Relaxed surfaces of Si2CuAlAs4 (I-4)

Miller indices refer to the conventional cell with roughly a = 5.6 Å, c = 10.9 Å. A slab's termination, or an adsorbate's site, needn't be the most stable one. Unless it was free, the lattice is the bulk crystal's, which may come from another functional.

A (001) slab (3 Al, 12 As, 3 Cu and 6 Si atoms), relaxed in r2SCAN with the first 8 atoms held:
24
Lattice="5.5565 0 0 0 5.5565 0 0 0 29.1969" pbc="T T F"
Cu 0 0 12.527
Si 2.778 2.778 12.527
As 1.427 1.347 13.842
As 4.13 4.21 13.842
Si 2.778 0 15.256
Al 0 2.778 15.256
As 4.125 1.351 16.67
As 1.432 4.205 16.67
Si 0.747 4.993 7.337
Cu 2.35 3.406 7.497
As 1.353 1.463 8.341
As 4.344 4.218 8.386
Al 2.803 0.003 9.764
Si 5.532 2.739 9.815
As 4.199 1.401 11.233
As 1.348 4.131 11.185
Si 0 0 17.978
Cu 2.778 2.778 18.016
As 1.327 1.39 19.308
As 4.226 4.168 19.308
Si 5.555 2.779 20.726
Al 2.777 0.002 20.795
As 3.719 1.942 22.117
As 1.833 3.619 22.117

A (103) slab (8 Al, 32 As, 8 Cu and 16 Si atoms), relaxed in r2SCAN with the first 22 atoms held:
64
Lattice="10.3425 0 0 2.9852 10.7045 0 0 0 26.3151" pbc="T T F"
As 1.484 1.068 11.273
As 2.976 6.42 11.273
Cu 4.372 4.549 11.636
Cu 5.865 9.901 11.636
As 6.578 5.332 11.954
As 8.07 10.685 11.954
Si 8.051 3.523 12.397
Si 9.543 8.876 12.397
As 10.245 4.314 12.842
As 11.738 9.667 12.842
Si 1.387 2.497 13.158
Si 2.88 7.85 13.158
As 3.554 3.379 13.517
As 5.047 8.731 13.517
Al 5.066 1.472 13.918
Al 6.558 6.824 13.918
As 7.348 2.316 14.317
As 8.841 7.669 14.317
Cu 8.744 0.446 14.679
Cu 10.237 5.798 14.679
As 0.607 1.229 14.998
As 2.1 6.581 14.998
As 2.082 1.048 7.477
As 3.069 5.836 7.705
Si 10.096 1.024 7.899
As 5.86 0.062 7.995
As 7.512 5.099 8.065
Cu 9.005 3.062 8.522
Al 5.147 4.685 8.472
Al 6.577 10.113 8.496
As 11.451 4.406 8.713
As 12.463 9.56 8.781
Cu 10.168 9.136 8.997
Si 3.54 7.603 9.302
Si 2.209 2.404 9.389
As 5.799 8.237 9.786
As 4.413 2.947 9.938
Si 5.902 1.137 10.034
Si 7.381 6.423 9.989
As 8.059 2.11 10.496
As 9.505 7.452 10.46
Al 11.057 5.575 10.845
Al 9.536 0.208 10.869
Si 3.531 4.778 15.446
Si 5.085 10.108 15.403
As 4.28 0.229 15.908
As 5.722 5.587 15.914
Si 7.043 3.659 16.236
Si 8.742 9.049 16.248
As 9.295 4.357 16.392
As 11.012 9.732 16.512
Al 11.039 2.745 16.938
Al 2.319 7.929 17.036
Cu 6.23 7.358 17.348
As 4.535 9.01 17.434
As 2.725 3.991 17.538
Si 9.868 6.198 17.548
Si 8.187 0.938 17.727
Cu 3.859 1.579 17.813
As 6.371 2.36 18.087
As 8.339 7.842 18.214
Si 1.89 0.441 18.505
As 11.978 6.064 18.587
As 10.156 1.538 18.904

A (211) slab (5 Al, 20 As, 5 Cu and 10 Si atoms), relaxed in r2SCAN with the first 14 atoms held:
40
Lattice="6.7245 0 0 -0.1624 10.3413 0 0 0 25.9264" pbc="T T F"
As 4.349 9.632 10.965
Si 5.495 5.153 11.31
As 3.234 5.82 11.588
Si 4.429 1.457 11.916
As 2.212 2.202 12.283
Al 3.2 8.102 12.522
As 0.872 8.857 12.828
Cu 2.133 4.406 13.127
As -0.08 5.189 13.388
Si 1.067 0.71 13.733
As 5.529 1.377 14.011
Si 6.562 7.356 14.339
As 4.345 8.101 14.706
Al 5.495 3.66 14.945
As 4.482 0.739 7.398
As 3.046 7.429 7.86
Si 6.103 9.745 7.908
As 2.059 3.836 8.21
Al 5.419 7.47 8.288
Cu 4.043 2.706 8.661
Si 3.205 9.606 8.837
As 1.229 0.114 9.265
Si 2.273 5.788 9.418
Al 1.218 2.456 10.005
As 0.079 6.572 9.979
As 5.534 2.959 10.429
Cu 6.564 8.89 10.624
As 3.167 4.394 15.126
As 2.283 0.684 15.817
Cu 4.539 10.334 15.827
Si 3.278 6.453 16.266
As 0.914 7.279 16.462
Si 2.199 2.915 16.66
Al 0.341 9.669 16.837
As 0.019 3.644 17.098
Cu 6.036 5.875 17.46
Si 5.252 1.994 17.759
As 5.159 10.115 18.226
As 3.946 5.816 18.463
As 3.457 3.29 18.642
